Relaxed structures: Pm-3m CsAu(110) on I-42d CuGaS2(110)

3 cells of CsAu(110) on 2 of CuGaS2(110), with [1-11] along [1-10]; the film is strained by +2.9% and +1.5% in the plane and −1.3% along its normal. The learned potential PET-MAD placed the film on the substrate, for up to three pairs of terminations. DFT then relaxed up to 6 Å on each side of the interface, with the rest of the substrate held and the rest of the film rigid, and the same atoms of each slab alone.

The interface (24 Au, 24 Cs, 24 Cu, 24 Ga and 48 S atoms), relaxed in r2SCAN+rVV10:
144
Lattice="4.3727 6.0972 0 -8.5019 6.0972 0 0 0 57.6" pbc="T T F"
S -3.189 2.337 6.621
S -5.254 8.434 6.621
S -7.486 5.406 6.946
S -1.048 5.406 6.946
Cu -1.369 3.237 7.475
Ga -5.573 6.471 7.466
Ga 0.864 6.471 7.466
Cu -3.434 9.334 7.475
Cu -6.149 8.968 8.643
Cu 0.289 8.968 8.643
S -4.242 5.25 8.821
S 2.195 5.25 8.821
Ga -2.126 6.092 8.818
Ga 4.312 6.092 8.818
S 0.088 2.283 8.853
S -1.976 8.38 8.853
S -3.174 2.287 10.687
Ga -1.013 3.061 10.697
S -7.455 5.346 10.704
S -1.018 5.346 10.704
Cu -5.294 6.093 10.682
Cu 1.143 6.093 10.682
S -5.239 8.384 10.687
Ga -3.078 9.158 10.697
Cu 0 0 12.573
S 0.029 2.285 12.575
Ga -4.251 3.049 12.573
Ga 2.186 3.049 12.573
S -4.22 5.337 12.572
S 2.218 5.337 12.572
Cu -2.065 6.097 12.573
S -2.035 8.382 12.575
Cu -1.032 3.049 14.449
S -1.003 5.334 14.447
Ga -5.283 6.097 14.449
Ga 1.154 6.097 14.449
Cu -3.097 9.146 14.449
S -3.067 11.431 14.447
S -3.187 2.288 14.451
S -5.252 8.385 14.451
Ga 0 0 16.325
S 0.031 2.288 16.323
Cu -4.251 3.049 16.325
Cu 2.186 3.049 16.325
S -4.221 5.334 16.326
S 2.216 5.334 16.326
Ga -2.065 6.097 16.325
S -2.033 8.385 16.323
Ga -1.032 3.049 18.201
S -7.438 5.337 18.202
S -1.001 5.337 18.202
Cu -5.283 6.097 18.201
Cu 1.154 6.097 18.201
S -5.254 8.382 18.199
S 1.183 8.382 18.199
Ga -3.097 9.146 18.201
Cu 0 0 20.076
S 0.029 2.285 20.078
Ga -4.251 3.049 20.076
Ga 2.186 3.049 20.076
S -4.22 5.337 20.075
S 2.218 5.337 20.075
Cu -2.065 6.097 20.076
S -2.035 8.382 20.078
S -3.187 2.288 21.954
Cu -1.032 3.049 21.952
S -1.003 5.334 21.95
Ga -5.283 6.097 21.952
Ga 1.154 6.097 21.952
S -5.252 8.385 21.954
Cu -3.097 9.146 21.952
S -3.067 11.431 21.95
S 0.026 2.288 23.805
Cu 2.172 3.075 23.829
S -4.191 5.311 23.817
Ga -2.048 6.126 23.807
Ga 4.36 6.102 23.811
S -2.022 8.405 23.802
S 2.201 5.358 23.874
Cu 0.152 9.11 23.889
Ga -1.067 3.036 25.669
S -7.396 5.347 25.669
S -0.922 5.326 25.663
Cu -5.19 6.13 25.695
S -5.298 8.417 25.712
Ga -3.146 9.141 25.661
S 1.165 8.34 25.798
Cu 1.34 6.034 25.961
Cu -2.666 6.158 26.789
Cu 3.953 6.241 27.038
S -0.008 2.331 27.542
S -2.081 8.268 27.478
Ga -4.297 3.091 27.681
S -4.467 5.347 27.703
Ga -6.245 9.037 27.785
S 2.22 5.239 27.951
Cs -0.931 5.554 29.36
Au -5.412 7.564 29.547
Cs -2.974 10.365 29.772
Au -3.676 3.098 30.104
Cs -0.847 1.283 30.464
Au -4.166 5.79 31.084
Au -2.314 4.013 32.392
Cs -6.165 8.092 33.097
Cs 0.645 6.271 33.221
Au -2.806 6.744 33.317
Au -4.388 11.287 33.259
Cs -1.161 9.926 33.456
Cs -0.894 0.92 36.215
Au 1.292 3.968 36.215
Cs -2.27 4.984 36.215
Au -5.833 6.001 36.215
Au -0.084 8.033 36.215
Cs -3.647 9.049 36.215
Au -1.582 2.952 39.154
Cs -5.145 3.968 39.154
Cs 0.604 6.001 39.154
Au -2.959 7.017 39.154
Cs -6.521 8.033 39.154
Au -4.335 11.082 39.154
Cs -0.894 0.92 42.093
Au 1.292 3.968 42.093
Cs -2.27 4.984 42.093
Au -5.833 6.001 42.093
Au -0.084 8.033 42.093
Cs -3.647 9.049 42.093
Au -1.582 2.952 45.033
Cs -5.145 3.968 45.033
Cs 0.604 6.001 45.033
Au -2.959 7.017 45.033
Cs -6.521 8.033 45.033
Au -4.335 11.082 45.033
Cs -0.89 0.92 47.925
Cs -2.267 4.985 47.925
Cs -3.643 9.05 47.925
Au 1.292 3.969 48.015
Au -5.833 6.001 48.015
Au -0.084 8.033 48.015
Au -1.585 2.949 50.767
Au -2.962 7.013 50.767
Au -4.338 11.078 50.767
Cs -5.141 3.965 50.941
Cs 0.608 5.998 50.941
Cs -6.518 8.03 50.941

The strained slab of Pm-3m CsAu(110) alone (24 Au and 24 Cs atoms), relaxed in r2SCAN+rVV10:
48
Lattice="4.3727 6.0972 0 -8.5019 6.0972 0 0 0 34.56" pbc="T T F"
Cs -0.918 0.908 6.963
Cs -2.294 4.973 6.963
Cs -3.67 9.038 6.963
Au 1.263 3.956 7.132
Au -5.863 5.988 7.132
Au -0.114 8.021 7.132
Au -1.613 2.943 9.889
Au -2.989 7.008 9.889
Au -4.365 11.072 9.889
Cs -5.172 3.958 9.976
Cs 0.577 5.991 9.976
Cs -6.548 8.023 9.976
Cs -0.92 0.911 12.871
Au 1.266 3.96 12.871
Cs -2.297 4.976 12.871
Au -5.86 5.992 12.871
Au -0.111 8.024 12.871
Cs -3.673 9.041 12.871
Au -1.609 2.943 15.81
Cs -5.171 3.96 15.81
Cs 0.578 5.992 15.81
Au -2.985 7.008 15.81
Cs -6.548 8.024 15.81
Au -4.362 11.073 15.81
Cs -0.92 0.911 18.75
Au 1.266 3.96 18.75
Cs -2.297 4.976 18.75
Au -5.86 5.992 18.75
Au -0.111 8.024 18.75
Cs -3.673 9.041 18.75
Au -1.609 2.943 21.689
Cs -5.171 3.96 21.689
Cs 0.578 5.992 21.689
Au -2.985 7.008 21.689
Cs -6.548 8.024 21.689
Au -4.362 11.073 21.689
Cs -0.917 0.911 24.582
Cs -2.293 4.976 24.582
Cs -3.67 9.041 24.582
Au 1.266 3.96 24.672
Au -5.86 5.992 24.672
Au -0.11 8.025 24.672
Au -1.612 2.94 27.424
Au -2.988 7.005 27.424
Au -4.365 11.07 27.424
Cs -5.168 3.957 27.597
Cs 0.581 5.989 27.597
Cs -6.544 8.021 27.597
